Relaxed structures: amorphous Zn38Hf24In23Si15 oxide

A learned potential made each cell by melting and quenching, and DFT then relaxed it at 0 K.

A cell of the glass, with its volume free (Hf10In10O63Si6Zn16), relaxed in r2SCAN+rVV10:
105
Lattice="10.8735 0 0 0 10.8735 0 0 0 10.8735" pbc="T T T"
O 5.443 1.94 0.133
Zn 7.513 8.765 0.108
O 3.087 3.652 0.331
O 7.925 10.838 0.263
Zn 7.227 2.999 0.47
O 3.657 6.253 0.541
O 9.667 6.998 0.522
Zn 6.037 0.093 0.65
In 10.664 2.59 0.645
Zn 2.329 7.672 0.742
Hf 3.26 1.73 0.754
O 6.457 7.208 0.859
O 6.499 4.648 1.061
O 9.835 4.624 1.143
Zn 4.366 4.66 1.477
O 10.498 9.373 1.464
Zn 9.078 10.771 1.803
Si 6.628 6.018 1.93
O 7.275 2.193 2.204
O 7.918 9.01 2.206
O 2.333 0.906 2.317
Zn 1.349 10.099 2.262
O 9.972 1.599 2.386
Hf 9.476 7.824 2.392
O 5.487 0.35 2.549
O 2.029 8.309 2.522
O 4.514 2.9 2.611
O 0.825 3.63 2.561
Si 10.469 4.664 2.678
Si 5.782 1.91 2.874
O 7.928 6.34 2.915
O 5.325 5.761 2.96
O 10.824 6.181 3.072
Zn 6.704 9.809 3.495
O 9.283 4.125 3.674
In 1.131 1.906 3.751
Hf 8.505 2.143 3.846
O 8.345 0.122 3.912
O 2.741 5.877 4.09
Hf 1.378 7.413 4.171
O 10.271 8.335 4.23
O 5.37 8.796 4.318
O 0.869 10.709 4.262
O 6.333 2.41 4.356
Zn 5.086 4.135 4.351
In 4.529 7.004 4.62
In 8.159 5.551 4.935
In 9.919 10.216 5.079
O 10.248 1.866 5.168
O 2.158 2.954 5.215
O 2.681 8.474 5.326
O 6.157 5.519 5.456
O 3.615 0.579 5.697
Zn 2.085 10.31 5.708
O 8.236 3.132 5.791
Zn 4.828 9.847 5.813
O 6.485 0.265 5.923
In 2.115 4.911 5.927
O 4.607 3.587 6.231
O 1.051 6.69 6.167
Si 9.78 2.892 6.365
O 10.716 4.199 6.5
In 6.341 2.248 6.576
O 3.828 6.339 6.577
O 8.693 6.276 6.708
O 7.162 8.757 6.65
Hf 3.167 2.129 6.779
Si 7.478 10.278 6.91
O 9.061 10.659 6.857
Zn 10.434 6.185 7.441
Hf 2.377 7.921 7.449
Hf 5.384 5.349 7.467
O 4.223 9.113 7.54
O 1.652 9.838 7.558
O 9.634 2.367 7.912
O 1.677 1.582 7.982
O 4.779 1.628 8.01
O 2.212 4.278 7.952
Zn 7.894 7.556 7.978
O 6.756 3.678 8.109
O 7.046 0.112 8.361
Zn 0.62 3.169 8.417
O 0.454 7.631 8.446
O 6.244 6.709 8.586
In 4.967 10.512 8.82
Zn 8.513 3.92 8.864
O 3.136 6.98 9.062
O 4.488 4.671 9.159
In 8.801 0.629 9.324
O 9.488 5.489 9.314
Hf 1.609 10.87 9.347
Zn 5.253 2.953 9.391
O 8.668 8.585 9.432
O 10.528 10.513 9.647
Hf 2.547 5.113 9.842
In 5.007 7.294 10.148
Hf 10.595 8.453 10.109
O 3.489 0.361 10.155
O 0.536 4.109 10.15
O 8.798 2.543 10.359
O 5.586 9.341 10.44
O 1.698 9.144 10.468
Si 10.408 5.538 10.687
O 0.99 6.364 10.743
O 1.358 1.512 10.794

A cell of the glass, with its volume free (Hf10In8O59Si6Zn15), relaxed in r2SCAN+rVV10:
98
Lattice="10.6288 0 0 0 10.6288 0 0 0 10.6288" pbc="T T T"
In 6.624 1.818 0.025
O 9.386 5.941 0.029
O 7.778 3.594 0.24
In 1.485 6.437 0.532
O 5.033 8.319 0.458
Hf 3.509 9.679 0.652
O 6.311 6.137 0.784
O 7.79 8.579 0.762
In 9.751 3.877 1.007
O 2.474 2.687 1.054
O 3.316 5.537 1.226
O 5.402 2.919 1.486
O 1.715 10.262 1.528
Zn 8.837 7.2 1.573
O 7.197 0.773 1.721
O 0.674 4.961 1.845
O 0.19 7.519 1.801
Hf 6.873 4.464 1.853
Hf 4.688 6.902 1.877
O 9.816 2.068 2.016
In 1.088 1.487 2.057
Zn 6.688 9.451 2.147
Hf 3.629 3.791 2.225
O 3.085 8.22 2.18
O 4.587 0.047 2.408
O 8.608 5.266 2.516
O 5.204 5.161 2.986
Hf 1.185 8.823 2.984
Zn 8.829 0.879 3.068
Hf 5.932 1.491 3.232
O 5.667 8.051 3.201
O 7.213 3.131 3.396
Hf 10.411 5.978 3.538
O 10.306 10.073 3.537
O 9.056 7.549 3.674
Zn 4.155 9.479 3.828
O 4.461 2.765 3.882
O 2.514 4.297 3.919
O 7.412 10.218 3.858
O 1.422 1.804 4.122
O 10.51 3.949 4.095
O 1.261 7.074 4.226
Si 1.333 3.375 4.514
O 2.327 9.428 4.596
Hf 8.772 9.116 4.832
O 8.826 1.642 4.953
In 8.539 3.786 4.979
Hf 4.956 4.508 5.045
Zn 5.735 7.535 5.048
O 6.126 1.421 5.344
Zn 1.013 0.055 5.397
O 4.232 6.339 5.369
O 6.829 4.983 5.495
Zn 2.693 7.624 5.521
O 4.815 9.345 5.649
O 9.637 5.633 5.712
Zn 4.355 0.716 5.996
Si 7.627 1.347 6.039
O 7.392 7.964 5.974
O 1.379 3.587 6.183
O 10.295 9.442 6.153
O 2.506 1.101 6.416
Zn 7.897 6.21 6.614
O 7.834 10.493 6.646
O 4.493 3.505 6.721
O 7.86 2.645 7.013
Si 1.721 2.286 7.156
In 0.608 5.651 7.229
O 2.018 7.232 7.31
In 6.143 9.282 7.3
O 0.34 1.654 7.691
O 4.896 0.292 7.816
Zn 9.274 9.417 7.78
Si 4.169 3.656 8.282
O 9.667 4.574 8.336
O 10.012 7.138 8.318
O 2.592 2.993 8.362
O 5.161 7.776 8.431
In 9.21 2.552 8.627
O 7.588 6.141 8.636
Zn 3.469 6.782 8.636
Zn 1.008 8.313 8.783
O 7.632 8.903 8.813
O 4.312 5.062 8.958
Si 9.149 5.949 9.077
Si 4.307 0.857 9.181
O 4.837 2.445 9.221
O 1.507 5.403 9.334
O 10.443 9.783 9.366
Zn 0.843 0.759 9.511
O 8.144 1.028 9.506
O 2.796 0.396 9.624
Hf 6.529 7.525 9.847
Zn 1.741 3.664 10.106
O 2.453 8.116 10.106
O 0.133 2.539 10.168
Zn 8.615 9.967 10.291
O 5.116 0.221 10.429

A cell of the glass, with its volume free (Hf9In10O60Si6Zn15), relaxed in r2SCAN+rVV10:
100
Lattice="10.866 0 0 0 10.866 0 0 0 10.866" pbc="T T T"
O 2.935 0.488 0.166
O 0.792 6.124 0.35
O 5.497 9.604 0.309
O 8.987 10.18 0.322
Hf 2.884 6.381 0.541
In 2.346 2.505 0.624
In 5.311 3.799 0.618
O 4.871 6.736 0.685
Hf 4.949 0.593 0.853
O 9.534 2.508 0.924
Zn 8.698 4.236 0.955
O 3.241 4.407 0.964
O 2.832 8.369 1.065
O 6.95 4.888 1.183
O 6.799 1.245 1.39
O 10.666 8.348 1.483
In 1.616 10.039 1.541
Si 0.065 6.763 1.686
O 0.951 1.432 1.827
Hf 4.8 8.417 1.837
O 4.25 2.289 1.885
O 9.66 5.767 1.984
Si 10.278 1.885 2.249
Zn 9.303 9.525 2.163
O 6.671 8.06 2.455
O 4.376 10.392 2.572
O 9.404 0.597 2.767
O 1.216 6.655 2.867
Zn 7.472 0.972 3.133
O 10.318 3.131 3.298
O 1.599 9.61 3.547
O 4.008 7.583 3.554
In 3.969 3.203 3.712
Zn 9.65 4.98 3.742
Si 7.117 8.517 3.926
O 8.735 8.703 3.853
O 5.493 4.464 4.061
O 6.487 10.071 4.18
Hf 2.113 7.775 4.283
O 2.481 4.316 4.437
O 3.244 1.444 4.57
Hf 4.389 10.752 4.642
O 7.408 1.882 4.798
In 1.005 3.006 4.835
Zn 4.962 6.271 4.815
O 0.181 1.186 4.928
O 6.59 7.563 5.12
O 8.369 4.927 5.158
O 0.131 4.997 5.269
Zn 9.224 1.584 5.418
In 6.741 3.755 5.578
Zn 9.553 8.638 5.601
O 3.193 9.537 5.606
In 1.191 10.459 5.604
O 0.633 8.399 5.787
O 3.019 6.79 5.892
Zn 7.109 10.708 5.975
Zn 1.88 5.294 6.214
O 9.071 10.567 6.172
O 5.357 0.636 6.297
O 5.788 5.517 6.555
O 9.06 7.101 6.697
Hf 9.633 4.994 6.772
O 9.336 2.952 6.904
O 1.088 2.911 7.057
Zn 3.431 8.322 7.147
Hf 7.101 7.065 7.207
O 7.068 9.134 7.297
O 3.166 4.208 7.452
O 1.032 0.2 7.617
O 6.378 2.956 7.644
Zn 10.542 1.666 7.754
O 0.375 5.849 7.838
Zn 0.373 7.858 7.834
O 5.022 7.63 7.922
O 7.928 5.142 8.025
Zn 8.58 10.123 8.01
Si 2.309 2.996 8.099
In 4.403 5.67 8.173
Hf 5.265 1.253 8.259
O 3.197 1.655 8.269
O 2.069 8.687 8.442
O 4.33 10.33 8.714
Si 7.049 3.982 8.757
O 9.927 8.925 8.902
Hf 2.328 10.544 9.037
O 6.914 0.311 9.069
O 9.685 0.648 9.207
In 5.982 9.094 9.21
O 7.201 7.401 9.371
O 5.769 4.739 9.509
Zn 1.078 5.25 9.467
O 2.879 6.124 9.507
O 1.647 3.302 9.602
O 7.926 3.265 9.893
Si 10.112 10.084 10.012
O 5.094 2.061 10.215
O 0.786 10.241 10.474
In 8.13 1.287 10.595
Zn 6.714 6.369 10.843

A cell of the glass, with its volume free (Hf10In10O63Si6Zn16), relaxed in r2SCAN+rVV10:
105
Lattice="10.9841 0 0 0 10.9841 0 0 0 10.9841" pbc="T T T"
O 10.594 10.216 0.04
O 1.139 7.7 0.141
Hf 10.18 8.177 0.094
O 3.521 0.613 0.236
Zn 7.18 9.533 0.205
Zn 3.282 4.6 0.319
Zn 5.34 1.357 0.382
O 6.867 2.56 0.371
Zn 0.721 3.119 0.464
O 9.983 3.91 0.471
O 9.176 1.343 0.636
Si 9.293 5.367 0.593
O 7.786 4.866 0.968
Zn 4.936 7.365 1.004
Si 10.44 0.419 1.15
O 0.818 1.284 1.159
O 3.283 8.571 1.214
O 8.568 8.626 1.156
O 5.072 4.294 1.534
Si 2.049 7.504 1.467
O 2.278 3.453 1.632
O 5.933 9.083 1.646
Hf 8.351 2.897 1.744
O 2.678 6.05 1.667
O 10.111 6.302 1.659
In 2.739 1.479 2.172
O 4.994 1.016 2.282
O 6.108 6.52 2.438
Zn 7.43 7.931 2.629
O 10.111 10.956 2.638
O 1.089 7.875 2.783
Si 5.586 5.054 2.871
Hf 4.83 10.023 3.008
O 7.52 1.613 3.096
O 2.883 10.604 3.085
O 9.679 3.078 3.248
Zn 2.631 4.656 3.185
O 6.667 3.97 3.524
Hf 10.662 6.396 3.69
O 9.075 7.821 3.808
O 4.117 8.345 3.843
Zn 9.623 9.585 3.816
Hf 5.729 2.012 3.861
O 4.398 5.212 4.026
Zn 9.509 1.306 4.067
O 3.571 2.318 4.087
In 2.064 9.092 4.21
O 1.297 5.374 4.386
O 9.076 5.474 4.479
O 5.653 0.051 4.647
Zn 8.45 3.719 4.636
O 6.666 8.32 4.64
O 0.29 9.956 4.816
O 8.603 10.8 4.977
Hf 8.077 6.903 5.497
O 10.895 7.254 5.583
Hf 4.789 7.542 5.565
O 10.814 1.537 5.685
O 5.438 2.73 5.897
Zn 4.913 4.614 5.935
O 6.299 6.052 5.919
Hf 7.095 10.005 5.88
Si 0.473 0.095 5.967
O 2.801 8.303 5.977
O 2.112 0.163 6.11
In 3.526 1.686 6.122
O 8.37 3.146 6.442
In 1.57 6.123 6.37
O 3.741 6.008 6.824
O 8.274 8.506 6.848
O 5.403 8.915 6.821
Zn 6.799 2.069 7.119
Zn 10.189 2.716 7.151
O 8.799 6.118 7.278
In 10.491 8.296 7.32
O 0.016 10.312 7.343
O 0.568 4.312 7.415
O 7.009 0.211 7.503
O 2.877 3.023 7.611
In 2.529 9.597 7.652
Zn 7.856 4.498 7.799
O 4.121 0.449 7.866
O 1.411 7.532 8.035
Si 1.714 3.83 8.473
O 9.751 1.594 8.706
In 5.55 10.027 8.656
O 6.94 3.071 8.833
Hf 7.993 7.238 8.826
In 3.373 6.751 8.953
Zn 10.977 0.241 9.2
O 6.886 5.605 9.187
O 9.621 8.524 9.195
O 3.783 8.8 9.205
O 1.832 10.734 9.299
In 3.129 1.57 9.391
O 2.29 5.037 9.407
O 1.278 2.694 9.58
O 6.678 8.491 9.563
In 8.002 1.474 9.735
O 4.403 3.138 10.196
O 6.497 0.116 10.291
O 9.26 6.373 10.299
Hf 6.025 4.3 10.52
O 4.631 6.056 10.545
Zn 2.82 9.8 10.745

A cell of the glass, with its volume free (Hf10In8O59Si6Zn15), relaxed in r2SCAN+rVV10:
98
Lattice="10.6949 0 0 0 10.6949 0 0 0 10.6949" pbc="T T T"
O 9.034 2.833 0.033
O 4.767 7.388 0.048
Hf 10.309 1.289 0.424
O 6.165 10.301 0.365
O 4.707 4.79 0.566
O 0.95 2.877 0.711
O 2.288 5.85 0.697
Hf 0.725 7.133 0.896
Zn 5.19 8.882 1.259
In 7.001 1.28 1.389
O 1.54 9.094 1.383
O 9.558 8.035 1.503
Zn 8.804 4.356 1.597
Si 3.548 5.321 1.598
Si 8.008 7.513 1.573
O 8.851 0.453 1.691
O 0.478 1.054 2.293
O 7.888 6.054 2.329
O 6.792 8.252 2.382
O 7.659 3.055 2.475
O 2.933 4.112 2.509
O 4.132 6.467 2.606
O 3.989 9.354 2.648
Hf 1.091 2.94 2.724
O 10.485 4.492 2.69
Zn 0.094 9.168 2.768
O 1.027 7.183 2.872
O 5.615 1.428 2.988
Zn 2.84 7.927 3.101
In 6.099 6.428 3.472
Zn 9.466 0.838 3.571
In 4.068 0.31 3.775
O 2.693 2.011 3.862
O 5.367 4.425 3.878
Hf 6.652 2.823 4.103
Zn 0.297 5.828 4.08
O 10.112 9.803 4.36
O 10.635 2.284 4.535
Hf 3.586 3.73 4.529
O 8.042 1.526 4.914
O 1.841 4.717 4.923
O 2.583 7.78 5.016
O 9.866 6.935 5.247
O 2.491 10.408 5.198
Zn 1.403 1.292 5.333
O 4.871 2.288 5.502
O 7.5 4.15 5.546
O 5.654 6.833 5.479
O 5.278 10.447 5.575
In 9.304 3.052 5.942
Zn 3.628 6.576 6.037
Hf 9.721 8.8 6.045
Si 2.425 9.032 6.045
O 7.75 9.072 6.107
Zn 7.591 0.307 6.328
O 3.966 4.699 6.371
Si 4.945 1.031 6.559
O 1.997 2.496 6.719
Zn 9.185 5.937 6.743
In 5.852 8.571 6.723
O 1.015 8.981 6.84
O 10.514 4.499 6.909
In 6.067 5.074 6.86
O 9.63 0.109 6.967
Hf 1.813 4.47 7.057
O 3.666 8.687 7.088
O 6.23 1.203 7.553
O 3.809 0.705 7.67
O 8.587 2.292 7.833
O 2.299 6.395 7.794
O 9.561 7.605 7.958
O 7.92 5.242 8.065
O 5.434 6.753 8.169
Zn 0.744 7.473 8.165
Si 9.534 0.995 8.302
O 6.04 9.437 8.6
In 2.157 1.653 8.719
O 5.711 4.197 8.842
O 0.103 1.826 8.853
O 2.327 3.861 8.984
In 3.67 7.771 9.001
Hf 5.2 0.484 9.416
Hf 7.647 3.363 9.359
Zn 8.873 6.399 9.424
O 8.981 0.147 9.592
Zn 4.15 3.534 9.833
Zn 7.573 9.454 9.835
O 1.55 8.169 9.854
Hf 5.985 5.981 10.026
O 3.736 1.716 10.098
O 3.564 9.717 10.079
O 1.205 0.192 10.208
O 6.447 1.985 10.165
Zn 1.032 4.405 10.309
O 10.465 5.868 10.351
O 7.614 4.958 10.637
O 7.592 7.539 10.61
Si 2.034 9.602 10.608

A cell of the glass, with its volume free (Hf9In10O60Si6Zn15), relaxed in r2SCAN+rVV10:
100
Lattice="10.8392 0 0 0 10.8392 0 0 0 10.8392" pbc="T T T"
O 3.43 1.736 0.015
O 8.156 4.472 0.148
O 6.387 0.98 0.227
O 1.579 10.728 0.176
O 4.127 9.98 0.332
Hf 6.277 5.012 0.41
O 8.988 2.063 0.549
O 0.156 5.18 0.514
Hf 10.649 0.779 0.636
O 9.597 7.727 0.71
O 4.657 6.717 0.806
Si 3.105 6.189 0.87
Zn 0.693 8.387 1.005
O 6.46 8.93 1.031
Zn 9.132 5.933 1.237
Hf 5.562 10.813 1.63
O 3.056 4.827 1.736
O 1.953 7.024 1.693
In 8.583 9.236 1.681
O 5.567 3.764 1.797
O 7.207 5.969 1.967
O 10.691 9.867 1.951
Zn 8.193 1.891 2.247
O 10.449 1.544 2.539
Hf 3.867 2.992 2.525
Hf 1.026 5.168 2.535
O 1.701 3.03 2.643
In 5.931 7.525 2.561
O 7.458 0.059 2.718
O 4.411 1.149 2.687
O 10.038 5.805 3.043
O 7.844 8.216 3.382
Si 0.814 1.971 3.509
Zn 6.905 4.677 3.472
O 5.037 9.326 3.513
Zn 0.633 9.882 3.661
O 7.629 2.85 3.794
O 5.329 6.08 3.927
O 1.528 0.64 4.165
O 1.706 5.678 4.323
O 0.144 8.249 4.316
O 3.924 3.512 4.417
Zn 3.566 5.69 4.52
Hf 9.277 7.076 4.496
In 7.204 9.882 4.594
O 0.275 2.868 4.74
O 7.845 5.704 4.944
O 3.215 7.903 5.003
Si 4.347 9.031 5.011
O 9.549 0.803 5.609
Hf 7.681 2.229 5.655
O 8.625 8.844 5.739
In 1.314 7.299 5.835
O 5.725 8.576 5.827
O 3.814 10.388 5.817
In 6.161 6.385 5.903
O 6.641 0.537 5.961
Si 10.518 2.055 6.02
Zn 1.942 0.091 6.134
O 10.226 6.436 6.127
O 6.425 3.571 6.329
In 4.27 3.33 6.417
O 9.375 3.095 6.543
O 4.377 5.488 6.479
Zn 10.058 9.871 6.639
O 1.099 9.33 6.853
O 0.918 1.611 6.964
Zn 9.65 4.941 7.02
Zn 7.542 8.946 7.403
In 4.938 10.826 7.527
O 7.191 7.062 7.569
O 1.668 6.567 7.81
O 4.988 1.996 7.928
O 2.907 3.71 8.075
Zn 6.563 3.422 8.314
O 8.999 9.918 8.292
O 8.095 4.777 8.414
In 3.593 5.831 8.369
Zn 1.266 2.831 8.528
Zn 2.198 8.783 8.522
O 8.036 2.176 8.712
O 10.749 4.395 8.654
O 4.005 7.873 8.695
O 6.282 9.817 8.73
Si 7.902 6.344 8.83
O 3.14 10.673 8.822
O 9.434 6.855 9.033
Zn 4.061 2.829 9.493
O 5.258 4.415 9.519
In 7.711 0.357 9.599
Hf 0.54 6.138 9.553
Zn 9.801 8.771 9.661
Hf 9.305 3.304 9.812
O 0.164 2.069 9.903
O 0.858 8.195 9.862
O 6.876 6.713 10.046
In 5.372 8.389 10.118
O 2.557 5.859 10.223
Si 3.058 0.188 10.448
O 9.194 10.367 10.813
